Relaxed structures from a DFT study of F on O's site in amorphous InGaZnO4 (cooled at 270 K/ps)

They can include metastable forms and reference structures, such as a clean host or a free molecule. Learned potentials proposed many of the starting structures, and made any amorphous part.

A periodic cell (1 F, 24 Ga, 24 In, 95 O and 24 Zn atoms, charge +1), relaxed in r2SCAN:
168
Lattice="12.9558 0 0 0 12.9558 0 0 0 12.9558" pbc="T T T"
O 4.525 4.401 0.158
O 9.436 6.796 0.346
Ga 10.166 5.118 0.363
Zn 4.597 11.916 0.372
O 10.651 1.258 0.686
Zn 4.464 2.167 0.682
Zn 7.569 3.438 0.746
Ga 5.207 6.01 0.949
Ga 1.914 10.831 0.851
O 6.009 10.597 0.966
O 7.916 12.785 1.114
Zn 12.504 0.198 1.204
O 11.738 4.618 1.203
O 2.557 1.484 1.259
O 9.37 3.733 1.256
O 3.644 6.976 1.334
In 0.46 5.819 1.422
O 9.781 9.735 1.386
O 1.797 4.232 1.494
O 12.235 7.834 1.468
O 0.386 11.45 1.625
O 4.923 0.318 1.687
O 6.184 2.594 1.818
Ga 10.966 2.856 1.793
Zn 9.862 7.82 1.838
In 11.838 10.068 1.883
O 3.199 10.32 2.041
Zn 8.901 11.333 1.986
O 12.633 1.915 2.054
Ga 6.623 0.775 2.188
Ga 1.365 2.59 2.17
O 6.152 5.426 2.413
Zn 3.675 8.38 2.639
F 10.771 12.067 2.557
Ga 6.029 10.276 2.828
O 5.614 8.527 2.914
Zn 3.364 0.648 2.967
Ga 5.725 3.796 3.225
O 1.022 6.329 3.372
O 7.746 10.71 3.351
O 10.418 2.493 3.538
O 10.28 7.107 3.492
O 3.975 3.971 3.67
Zn 10.769 0.66 3.787
Zn 6.15 6.888 3.756
In 12.322 7.47 3.829
O 12.377 9.547 3.805
O 7.256 0.612 3.892
O 1.695 2.157 3.934
Zn 2.766 5.543 3.861
Ga 3.167 10.821 3.867
O 4.969 11.34 3.925
O 2.215 12.339 4.056
O 4.476 1.504 4.365
O 7.102 3.463 4.437
O 2.983 9.082 4.413
O 4.375 6.581 4.691
Ga 7.979 1.892 5.036
Ga 3.16 2.775 4.958
O 7.535 6.669 5.014
Ga 8.358 11.221 4.973
O 9.503 12.719 5.081
Zn 11.154 3.152 5.164
In 9.338 7.683 5.269
In 5.513 12.911 5.28
In 1.134 0.574 5.396
O 11.995 0.865 5.413
O 9.383 9.79 5.508
O 2.417 4.507 5.621
Ga 4.013 8.177 5.639
In 8.133 4.768 5.665
Zn 12.335 9.681 5.686
O 11.547 7.747 5.86
O 9.334 2.812 6.005
O 12.19 4.338 6.192
O 7.064 11.583 6.229
O 2.502 1.733 6.426
Zn 4.036 5.521 6.398
O 9.782 5.832 6.385
O 5.364 9.208 6.361
Ga 10.816 12.779 6.405
O 6.86 1.384 6.492
Ga 1.009 4.557 6.816
O 11.435 11.12 6.819
O 4.264 12.303 6.84
Ga 11.577 6.126 6.879
O 3.172 7.194 6.945
O 0.851 9.53 6.933
O 0.395 6.232 7.42
O 8.454 8.137 7.456
Ga 6.623 8.427 7.508
O 0.944 12.599 7.5
O 7.43 4.599 7.588
In 9.778 9.844 7.565
O 4.851 4.357 7.651
O 9.805 0.522 7.838
In 7.726 12.752 7.767
Zn 10.288 2.474 7.884
In 1.556 7.911 7.931
In 4.728 10.654 7.946
In 6.244 2.688 8.019
In 3.005 0.542 8.097
O 5.634 7.036 8.136
Zn 8.808 6.168 8.187
O 1.743 3.763 8.276
In 0.019 10.709 8.389
O 12.129 2.144 8.626
Ga 0.051 0.584 8.843
O 10.723 6.406 8.768
O 11.353 9.294 8.765
O 3.331 9.37 8.834
O 4.364 1.983 8.927
Ga 6.257 5.421 8.883
O 6.37 9.688 8.882
O 8.801 11.165 8.926
O 9.674 3.762 9.118
O 7.02 0.938 9.287
In 3.556 3.983 9.26
In 4.209 7.609 9.641
O 3.964 12.065 9.56
O 11.919 12.223 9.63
O 1.606 1.051 9.792
O 7.712 6.264 9.783
O 2.102 7.128 9.782
In 0.695 3.08 9.948
O 6.484 3.627 9.909
Ga 10.862 4.909 9.921
Ga 10.933 7.929 9.866
In 9.906 12.687 9.938
Zn 7.871 9.717 10.06
O 12.623 4.829 10.175
O 4.748 5.602 10.157
O 0.968 10.46 10.222
In 5.229 0.702 10.455
Ga 0.967 6.035 10.712
In 2.979 10.485 10.688
In 8.422 3.331 10.802
O 12.358 7.344 10.825
O 9.391 8.418 10.77
O 2.234 4.453 10.864
O 10.113 1.505 11.007
Zn 12.664 11.343 11.381
Zn 5.598 4.427 11.512
O 9.951 4.839 11.5
O 4.193 8.819 11.499
O 3.966 1.741 11.809
In 8.02 6.672 11.767
O 5.829 12.249 11.813
Zn 11.824 1.648 11.946
O 9.069 12.063 11.859
O 0.531 2.57 11.973
O 7.598 9.812 11.984
In 1.986 0.955 12.065
O 0.047 0.014 12.279
O 7.746 1.988 12.29
O 7.368 4.697 12.257
Zn 9.681 9.701 12.307
O 1.315 6.521 12.543
In 12.878 8.371 12.465
O 11.637 10.076 12.456
O 2.821 11.839 12.484
Ga 7.305 11.568 12.575
Ga 9.134 0.862 12.654
Zn 2.601 4.331 12.716
Zn 2.951 7.819 12.707
Zn 5.848 9.015 12.716
O 6.206 7.147 12.808
O 1.705 9.33 12.77

A periodic cell (1 F, 24 Ga, 24 In, 95 O and 24 Zn atoms, charge +1), relaxed in HSE06:
168
Lattice="12.9558 0 0 0 12.9558 0 0 0 12.9558" pbc="T T T"
O 4.517 4.42 0.155
O 9.425 6.784 0.347
Ga 10.158 5.112 0.367
Zn 4.605 11.936 0.365
O 10.662 1.276 0.658
Zn 4.465 2.144 0.682
Zn 7.589 3.431 0.741
Ga 5.201 6.025 0.943
Ga 1.918 10.818 0.853
O 6.005 10.607 0.966
O 7.915 12.795 1.107
Zn 12.516 0.186 1.201
O 11.736 4.618 1.191
O 2.563 1.478 1.251
O 9.376 3.742 1.282
O 3.654 6.999 1.332
In 0.452 5.803 1.416
O 9.798 9.75 1.39
O 1.786 4.225 1.486
O 12.226 7.835 1.464
O 0.385 11.428 1.618
O 4.935 0.325 1.696
O 6.19 2.602 1.817
Ga 10.978 2.851 1.781
Zn 9.851 7.829 1.826
In 11.847 10.058 1.887
O 12.646 1.914 2.023
Zn 8.919 11.357 1.996
O 3.19 10.317 2.055
Ga 6.634 0.784 2.192
Ga 1.373 2.58 2.158
O 6.13 5.442 2.411
F 10.788 12.095 2.533
Zn 3.695 8.395 2.649
Ga 6.037 10.292 2.825
O 5.627 8.547 2.935
Zn 3.362 0.645 2.976
Ga 5.716 3.814 3.211
O 7.75 10.733 3.35
O 0.99 6.316 3.359
O 10.457 2.493 3.527
O 10.272 7.122 3.485
O 3.973 3.963 3.683
Zn 10.778 0.663 3.816
Zn 6.147 6.895 3.761
In 12.305 7.464 3.812
O 12.371 9.53 3.802
O 7.261 0.648 3.897
O 1.705 2.131 3.917
Zn 2.748 5.531 3.86
Ga 3.177 10.817 3.874
O 4.974 11.347 3.928
O 2.218 12.325 4.067
O 4.471 1.489 4.384
O 7.071 3.509 4.449
O 2.997 9.088 4.434
O 4.361 6.584 4.692
Ga 7.925 1.943 5.043
Ga 3.151 2.758 4.952
O 7.543 6.676 5.011
Ga 8.364 11.206 4.979
Zn 11.101 3.219 5.146
O 9.537 12.663 5.071
In 9.341 7.674 5.264
In 5.515 12.908 5.287
In 1.141 0.553 5.394
O 12.02 0.798 5.415
O 9.349 9.761 5.536
O 2.396 4.494 5.615
In 8.107 4.79 5.691
Ga 4.019 8.173 5.651
Zn 12.346 9.657 5.69
O 11.547 7.729 5.843
O 9.306 2.833 5.985
O 12.173 4.35 6.193
O 7.076 11.619 6.221
O 2.488 1.72 6.42
Zn 4.011 5.504 6.382
O 9.772 5.842 6.388
O 5.361 9.201 6.383
Ga 10.828 12.738 6.4
O 6.843 1.409 6.501
Ga 0.991 4.553 6.81
O 11.435 11.083 6.83
Ga 11.568 6.129 6.881
O 4.278 12.306 6.852
O 3.194 7.189 6.965
O 0.846 9.501 6.956
O 0.389 6.229 7.408
O 8.445 8.14 7.492
Ga 6.623 8.455 7.54
O 0.958 12.575 7.502
O 7.415 4.613 7.601
In 9.78 9.827 7.576
O 4.846 4.371 7.657
O 9.815 0.511 7.819
In 7.737 12.771 7.758
Zn 10.303 2.452 7.912
In 1.559 7.882 7.92
In 4.72 10.657 7.949
In 6.218 2.691 8.031
In 3.007 0.542 8.087
Zn 8.801 6.19 8.201
O 5.658 7.076 8.217
O 1.738 3.774 8.268
In 0.022 10.689 8.393
O 12.154 2.125 8.619
Ga 0.073 0.567 8.835
O 10.72 6.401 8.779
O 11.347 9.283 8.777
O 3.349 9.37 8.843
O 4.343 1.994 8.926
Ga 6.251 5.427 8.899
O 6.391 9.759 8.862
O 8.822 11.178 8.909
O 9.682 3.747 9.134
In 3.545 3.989 9.248
O 6.97 0.927 9.255
O 3.954 12.066 9.557
O 11.94 12.208 9.617
In 4.181 7.602 9.655
O 1.619 1.05 9.775
O 7.73 6.209 9.82
O 2.081 7.131 9.779
In 0.7 3.076 9.93
O 6.47 3.627 9.909
Ga 10.862 4.905 9.929
Ga 10.924 7.925 9.881
In 9.938 12.661 9.923
Zn 7.872 9.76 10.066
O 12.623 4.818 10.166
O 4.729 5.597 10.152
O 0.985 10.459 10.213
In 5.209 0.688 10.437
Ga 0.957 6.027 10.715
In 2.983 10.487 10.676
In 8.401 3.389 10.794
O 2.23 4.456 10.849
O 12.338 7.329 10.846
O 9.384 8.426 10.778
O 10.156 1.459 10.974
Zn 12.684 11.329 11.382
Zn 5.593 4.446 11.514
O 9.961 4.82 11.509
O 4.176 8.821 11.496
O 3.969 1.712 11.809
In 8.009 6.679 11.784
O 9.069 12.067 11.848
O 5.838 12.276 11.813
Zn 11.85 1.625 11.937
O 0.554 2.55 11.937
O 7.593 9.84 11.985
In 1.995 0.948 12.052
O 0.079 0 12.281
O 7.8 2.017 12.262
O 7.36 4.708 12.266
Zn 9.683 9.722 12.307
O 11.644 10.066 12.447
O 1.302 6.507 12.546
In 12.862 8.359 12.473
O 2.826 11.816 12.483
Ga 9.167 0.872 12.606
Ga 7.306 11.594 12.578
Zn 2.6 4.337 12.707
Zn 2.931 7.826 12.714
Zn 5.846 9.032 12.703
O 6.207 7.161 12.806
O 1.676 9.316 12.789

A periodic cell (1 F, 24 Ga, 24 In, 95 O and 24 Zn atoms, charge -1), relaxed in r2SCAN:
168
Lattice="12.9558 0 0 0 12.9558 0 0 0 12.9558" pbc="T T T"
O 4.522 4.389 0.157
O 9.39 6.822 0.438
Zn 4.536 11.832 0.41
Ga 10.115 5.153 0.476
O 10.572 1.327 0.617
Zn 4.436 2.136 0.654
Zn 7.503 3.46 0.741
Ga 1.865 10.763 0.813
Ga 5.251 5.991 0.919
Zn 12.221 0.051 1.05
O 6.043 10.566 0.955
O 9.772 9.811 1.093
O 7.909 12.783 1.075
O 2.502 1.391 1.237
O 11.684 4.477 1.218
O 3.708 6.981 1.3
O 9.262 3.779 1.362
In 0.412 5.704 1.425
O 1.76 4.122 1.526
O 12.153 7.493 1.483
O 0.324 11.397 1.535
O 4.904 0.288 1.656
O 6.142 2.561 1.808
Ga 10.832 2.828 1.833
Zn 9.934 8.071 1.791
O 3.262 10.32 1.931
Zn 9.12 11.36 1.932
O 12.553 1.735 2.104
Ga 1.288 2.474 2.131
Ga 6.614 0.738 2.156
O 6.166 5.38 2.401
Zn 3.794 8.354 2.59
F 10.747 12.31 2.56
Ga 6.218 10.233 2.795
Zn 3.353 0.617 2.919
O 5.732 8.502 2.92
Ga 5.778 3.747 3.26
O 7.907 10.738 3.297
O 1.004 6.297 3.363
O 10.243 7.297 3.467
O 10.467 2.45 3.618
In 0.08 11.5 3.599
Zn 11.609 0.893 3.747
O 4.019 3.951 3.721
In 12.316 7.554 3.697
Zn 2.738 5.509 3.833
Zn 6.191 6.824 3.755
Ga 3.375 10.774 3.775
O 7.212 0.585 3.862
O 1.661 2.095 3.911
O 5.127 11.31 3.868
O 12.766 9.537 4.003
O 2.253 12.193 3.974
O 4.415 1.443 4.338
O 3.077 9.06 4.324
O 7.197 3.391 4.418
O 4.386 6.541 4.657
Ga 3.128 2.749 4.931
Ga 8.144 1.763 5.014
Ga 8.367 11.282 4.964
O 7.542 6.612 5.058
Zn 11.14 3.16 5.302
In 9.319 7.693 5.278
In 5.542 12.923 5.257
O 9.325 12.884 5.253
In 1.079 0.57 5.446
O 9.385 9.829 5.495
O 2.366 4.49 5.593
Ga 4.011 8.124 5.6
In 8.157 4.707 5.735
O 11.941 1.218 5.76
O 11.518 7.734 5.841
Zn 12.37 9.511 5.865
O 9.335 2.841 6.084
O 12.165 4.444 6.241
O 7.018 11.529 6.22
O 5.351 9.169 6.31
O 6.877 1.355 6.448
O 2.496 1.715 6.404
Zn 4.005 5.476 6.357
Ga 10.763 12.897 6.413
O 9.746 5.885 6.517
O 4.203 12.27 6.749
Ga 0.99 4.626 6.828
O 11.426 11.213 6.778
O 3.144 7.163 6.894
Ga 11.572 6.192 6.966
O 0.952 9.568 7
O 0.411 6.304 7.469
O 8.44 8.198 7.45
Ga 6.602 8.414 7.47
In 9.814 9.877 7.538
O 0.959 12.648 7.521
O 4.808 4.336 7.629
O 7.371 4.458 7.599
In 7.746 12.748 7.71
O 9.774 0.589 7.912
In 4.727 10.648 7.863
Zn 10.289 2.532 7.978
In 6.23 2.64 7.995
In 1.624 7.938 8.003
In 3.005 0.526 8.082
O 5.655 7.017 8.142
O 1.71 3.765 8.253
Zn 8.888 6.349 8.287
In 0.02 10.787 8.354
O 11.425 9.284 8.678
Ga 0.05 0.657 8.848
O 12.115 2.214 8.751
O 3.385 9.325 8.818
O 6.325 9.679 8.831
O 4.353 1.957 8.9
Ga 6.267 5.375 8.854
O 10.798 6.558 8.888
O 8.806 11.159 8.888
O 6.975 0.881 9.248
O 9.713 3.88 9.169
In 3.54 3.961 9.239
O 3.995 12.055 9.495
O 11.896 12.278 9.548
In 4.248 7.592 9.699
O 1.612 1.075 9.801
O 7.728 6.159 9.785
O 6.442 3.572 9.92
O 2.117 7.137 9.859
In 9.883 12.696 9.927
In 0.708 3.144 9.996
Ga 10.868 5.047 10.012
Zn 7.848 9.707 9.964
O 4.766 5.594 10.138
Ga 11.052 8.158 10.062
O 1.043 10.57 10.144
O 12.633 4.892 10.261
In 5.223 0.696 10.455
In 3.023 10.504 10.632
O 9.288 8.363 10.684
In 8.408 3.409 10.795
O 2.282 4.368 10.849
Ga 0.907 6.147 10.823
O 10.038 1.538 10.975
O 12.364 7.382 11.102
Zn 12.624 11.333 11.256
Zn 5.572 4.401 11.497
O 4.117 8.825 11.539
O 9.94 4.884 11.586
O 11.402 9.892 11.595
O 3.924 1.688 11.802
In 8.067 6.688 11.766
O 7.465 9.844 11.85
O 8.989 12.095 11.801
O 5.754 12.246 11.845
Zn 11.751 1.705 11.882
O 0.483 2.538 12.005
In 1.927 0.918 12.052
Zn 9.519 9.779 12.168
O 12.889 12.939 12.196
O 7.682 2.038 12.26
O 7.334 4.728 12.255
O 2.768 11.776 12.446
Ga 9.04 0.882 12.614
O 1.484 6.275 12.61
Ga 7.25 11.561 12.579
Zn 2.59 4.44 12.734
Zn 2.822 7.784 12.716
Zn 5.815 9.005 12.675
O 6.214 7.148 12.764
In 12.511 8.613 12.779
O 1.511 9.225 12.848

A periodic cell (1 F, 24 Ga, 24 In, 95 O and 24 Zn atoms, charge -1), relaxed in HSE06:
168
Lattice="12.9558 0 0 0 12.9558 0 0 0 12.9558" pbc="T T T"
O 4.513 4.409 0.152
O 9.387 6.816 0.43
Zn 4.555 11.859 0.393
Ga 10.114 5.152 0.469
O 10.588 1.336 0.606
Zn 4.434 2.115 0.654
Zn 7.522 3.458 0.736
Ga 1.881 10.755 0.818
Ga 5.252 6.003 0.913
O 6.043 10.578 0.951
Zn 12.252 0.047 1.055
O 9.7 9.816 1.102
O 7.908 12.804 1.067
O 2.511 1.39 1.234
O 11.688 4.48 1.195
O 3.72 7 1.292
O 9.273 3.788 1.369
In 0.405 5.695 1.424
O 1.746 4.118 1.519
O 12.165 7.489 1.468
O 0.361 11.406 1.558
O 4.913 0.296 1.665
O 6.149 2.57 1.806
Ga 10.845 2.833 1.818
Zn 9.902 8.076 1.781
O 3.258 10.303 1.949
Zn 9.114 11.385 1.949
O 12.567 1.733 2.09
Ga 1.297 2.467 2.125
Ga 6.622 0.75 2.157
O 6.147 5.391 2.401
Zn 3.813 8.363 2.596
F 10.763 12.311 2.556
Ga 6.219 10.247 2.79
Zn 3.35 0.606 2.929
O 5.745 8.517 2.935
Ga 5.773 3.76 3.253
O 7.896 10.765 3.309
O 0.983 6.292 3.354
O 10.257 7.336 3.462
O 10.502 2.473 3.599
In 0.108 11.49 3.606
Zn 11.61 0.902 3.738
O 4.022 3.942 3.745
In 12.319 7.572 3.669
Zn 2.722 5.496 3.838
Zn 6.196 6.83 3.759
Ga 3.383 10.763 3.784
O 7.202 0.615 3.869
O 1.663 2.079 3.902
O 5.127 11.313 3.872
O 12.781 9.535 4.014
O 2.263 12.175 3.989
O 3.09 9.057 4.344
O 4.402 1.425 4.357
O 7.177 3.419 4.43
O 4.383 6.541 4.662
Ga 3.117 2.729 4.928
Ga 8.098 1.794 5.029
O 7.57 6.606 5.038
Ga 8.363 11.274 4.98
Zn 11.126 3.154 5.301
In 9.331 7.685 5.269
In 5.539 12.918 5.262
O 9.32 12.863 5.261
In 1.061 0.558 5.446
O 9.357 9.809 5.517
O 2.348 4.476 5.591
Ga 4.019 8.117 5.611
O 11.93 1.206 5.76
In 8.149 4.716 5.753
O 11.517 7.719 5.828
Zn 12.366 9.494 5.87
O 9.316 2.847 6.068
O 7.018 11.553 6.226
O 12.153 4.437 6.25
Zn 3.985 5.458 6.342
O 5.345 9.164 6.331
O 2.469 1.701 6.398
Ga 10.757 12.881 6.405
O 6.857 1.369 6.456
O 9.737 5.895 6.521
Ga 0.975 4.615 6.826
O 11.418 11.198 6.782
O 4.215 12.276 6.768
O 3.169 7.157 6.915
Ga 11.567 6.185 6.952
O 0.931 9.538 7.027
O 0.406 6.298 7.451
O 8.431 8.209 7.476
Ga 6.6 8.446 7.498
In 9.807 9.877 7.543
O 0.959 12.631 7.519
O 4.799 4.349 7.638
O 7.347 4.455 7.598
In 7.746 12.766 7.706
O 9.774 0.578 7.909
In 4.71 10.65 7.869
Zn 10.302 2.506 8.008
In 6.207 2.644 8.002
In 1.624 7.911 7.989
In 3.001 0.528 8.071
O 5.686 7.053 8.214
O 1.707 3.774 8.253
Zn 8.887 6.384 8.299
In 0.015 10.772 8.358
O 12.138 2.194 8.748
O 11.401 9.29 8.693
Ga 0.065 0.638 8.849
O 3.393 9.323 8.823
O 6.336 9.745 8.813
O 4.331 1.966 8.896
Ga 6.264 5.377 8.863
O 10.797 6.545 8.89
O 8.816 11.174 8.876
O 6.924 0.876 9.218
O 9.719 3.857 9.186
In 3.53 3.967 9.231
O 3.975 12.051 9.496
O 11.91 12.262 9.548
In 4.224 7.584 9.701
O 1.621 1.068 9.789
O 7.753 6.104 9.809
O 2.103 7.132 9.845
O 6.426 3.577 9.918
In 9.905 12.674 9.918
In 0.713 3.136 9.985
Ga 10.868 5.038 10.013
Zn 7.843 9.751 9.967
O 4.749 5.593 10.131
Ga 11.038 8.143 10.058
O 1.049 10.563 10.135
O 12.63 4.874 10.261
In 5.197 0.681 10.433
In 3.017 10.497 10.624
O 9.283 8.366 10.69
In 8.381 3.472 10.784
O 2.273 4.377 10.836
Ga 0.91 6.127 10.814
O 10.085 1.49 10.956
O 12.363 7.372 11.079
Zn 12.637 11.313 11.259
Zn 5.564 4.423 11.496
O 4.11 8.824 11.523
O 9.938 4.888 11.583
O 11.418 9.88 11.639
O 3.925 1.663 11.8
In 8.061 6.693 11.774
O 7.46 9.87 11.843
O 8.99 12.101 11.793
O 5.774 12.279 11.842
Zn 11.779 1.671 11.881
In 1.938 0.909 12.042
O 0.509 2.514 11.975
O 7.743 2.074 12.235
Zn 9.525 9.781 12.175
O 12.925 12.916 12.204
O 7.321 4.743 12.265
O 2.783 11.758 12.447
Ga 9.074 0.894 12.577
O 1.467 6.278 12.606
Ga 7.26 11.581 12.579
Zn 2.587 4.449 12.729
Zn 2.817 7.788 12.718
Zn 5.819 9.019 12.657
O 6.221 7.161 12.763
In 12.537 8.571 12.756
O 1.508 9.226 12.855

A periodic cell (24 Ga, 24 In, 96 O and 24 Zn atoms), relaxed in r2SCAN:
168
Lattice="12.9558 0 0 0 12.9558 0 0 0 12.9558" pbc="T T T"
In 12.24 8.95 0.011
Zn 4.542 12.206 0.111
O 4.467 4.317 0.222
Ga 10.122 5.037 0.424
O 9.294 6.652 0.462
Zn 4.404 2.252 0.683
Zn 7.614 3.287 0.718
Ga 1.908 10.677 0.732
Ga 5.125 5.965 0.946
O 5.884 10.536 0.898
Zn 12.205 12.91 0.931
O 7.679 12.689 1.009
O 9.974 9.653 1.052
O 2.508 1.453 1.204
O 9.476 3.464 1.234
O 3.585 6.961 1.316
O 11.674 4.739 1.413
In 0.481 5.873 1.371
O 0.296 11.31 1.437
O 1.685 4.181 1.503
O 12.136 7.572 1.509
O 10.301 12.919 1.506
O 12.445 1.848 1.557
O 4.825 0.255 1.693
O 6.169 2.552 1.8
Zn 9.927 7.891 1.781
Zn 9.245 11.266 1.803
Ga 1.184 2.496 1.979
Ga 11.108 3.065 2.034
Ga 6.528 0.701 2.141
O 3.051 10.184 2.069
O 6.094 5.416 2.403
Zn 3.699 8.327 2.637
Ga 6.207 10.219 2.706
Zn 3.248 0.591 2.888
O 5.669 8.499 2.883
Ga 5.633 3.787 3.171
O 7.953 10.706 3.16
O 1.019 6.381 3.345
Zn 10.665 0.525 3.446
O 3.852 3.886 3.54
O 10.181 7.163 3.485
In 0.393 11.22 3.48
O 10.786 2.43 3.685
Zn 6.162 6.853 3.75
In 12.245 7.474 3.722
O 7.206 0.62 3.834
O 1.49 2.085 3.796
Zn 2.685 5.483 3.76
Ga 3.41 10.75 3.845
O 5.156 11.286 3.833
O 12.519 9.501 4.004
O 2.202 12.14 3.988
O 4.327 1.398 4.312
O 3.077 9.053 4.45
O 12.258 12.697 4.424
O 6.867 3.511 4.501
O 4.344 6.482 4.632
Ga 3.016 2.704 4.809
Ga 8.419 11.203 4.863
Ga 7.813 1.943 4.971
O 9.562 12.704 4.963
O 7.464 6.656 5.109
In 5.526 12.893 5.219
In 9.307 7.637 5.302
In 0.728 0.864 5.485
Zn 11.05 3.088 5.458
O 2.341 4.462 5.542
O 9.325 9.744 5.531
Ga 4.042 8.041 5.635
In 8.065 4.755 5.739
O 9.128 2.887 5.829
O 11.494 7.666 5.836
Zn 12.271 9.47 5.888
O 7.111 11.569 6.121
O 2.366 1.759 6.333
Zn 3.992 5.371 6.297
O 5.416 9.082 6.277
Ga 10.86 12.797 6.305
O 6.809 1.3 6.445
O 12.155 4.366 6.367
O 11.788 1.452 6.479
O 9.739 5.826 6.504
O 4.133 12.152 6.587
Ga 1.01 4.632 6.826
O 11.402 11.101 6.81
O 0.936 9.544 6.928
Ga 11.562 6.127 6.967
O 3.275 7.076 7.01
O 0.425 6.323 7.381
O 8.492 8.094 7.522
Ga 6.67 8.412 7.473
O 0.924 12.672 7.489
O 4.936 4.336 7.565
In 9.794 9.816 7.584
O 7.477 4.486 7.693
In 7.791 12.657 7.73
In 4.712 10.586 7.763
O 9.79 0.408 7.918
In 3.001 0.461 7.917
In 1.644 7.928 7.926
In 6.35 2.619 7.995
Zn 10.62 2.215 8.127
O 1.795 3.858 8.273
Zn 8.882 6.209 8.304
In 0.019 10.74 8.322
O 5.814 7.082 8.356
O 4.442 1.823 8.724
O 11.428 9.163 8.683
O 6.426 9.827 8.68
O 3.413 9.262 8.763
Ga 0.17 0.615 8.944
Ga 6.295 5.361 8.917
O 10.811 6.385 8.918
O 8.831 11.071 8.975
In 3.702 3.826 9.136
O 7.078 0.87 9.233
O 9.824 3.582 9.2
O 3.998 12 9.336
O 12.188 2.114 9.368
O 11.968 12.226 9.525
In 4.166 7.508 9.681
O 1.779 1.035 9.773
O 2.004 7.133 9.829
O 7.861 5.88 9.917
O 6.364 3.5 9.958
Ga 10.954 4.823 9.991
Ga 10.943 8.016 10.009
Zn 7.753 9.694 10.019
In 9.965 12.498 10.049
In 0.94 3.234 10.061
O 4.753 5.553 10.132
O 1.105 10.507 10.069
In 5.277 0.575 10.299
O 12.743 4.95 10.29
In 3.086 10.488 10.551
O 9.251 8.316 10.702
In 8.357 3.462 10.792
O 2.809 3.661 10.943
Ga 0.655 6.469 10.855
Zn 12.798 11.365 11.209
O 12.166 7.532 11.29
O 10.345 1.027 11.492
Zn 5.511 4.383 11.548
O 4.025 8.76 11.505
O 5.739 11.942 11.546
O 10.067 4.664 11.582
O 11.345 10.207 11.629
Zn 12.042 1.699 11.701
In 7.954 6.698 11.828
O 8.851 11.858 11.843
O 7.392 9.602 11.909
In 2.067 0.957 11.993
O 4.172 1.248 11.963
O 0.659 2.622 12.049
Zn 9.478 9.801 12.121
O 0.146 0 12.177
O 7.932 1.932 12.245
O 7.322 4.642 12.328
O 2.78 11.681 12.387
O 1.521 6.168 12.474
Ga 7.116 11.374 12.565
Zn 2.502 4.357 12.682
O 6.067 7.066 12.735
Zn 2.731 7.771 12.695
Zn 5.645 8.936 12.699
Ga 9.062 0.579 12.818
O 1.365 9.149 12.854
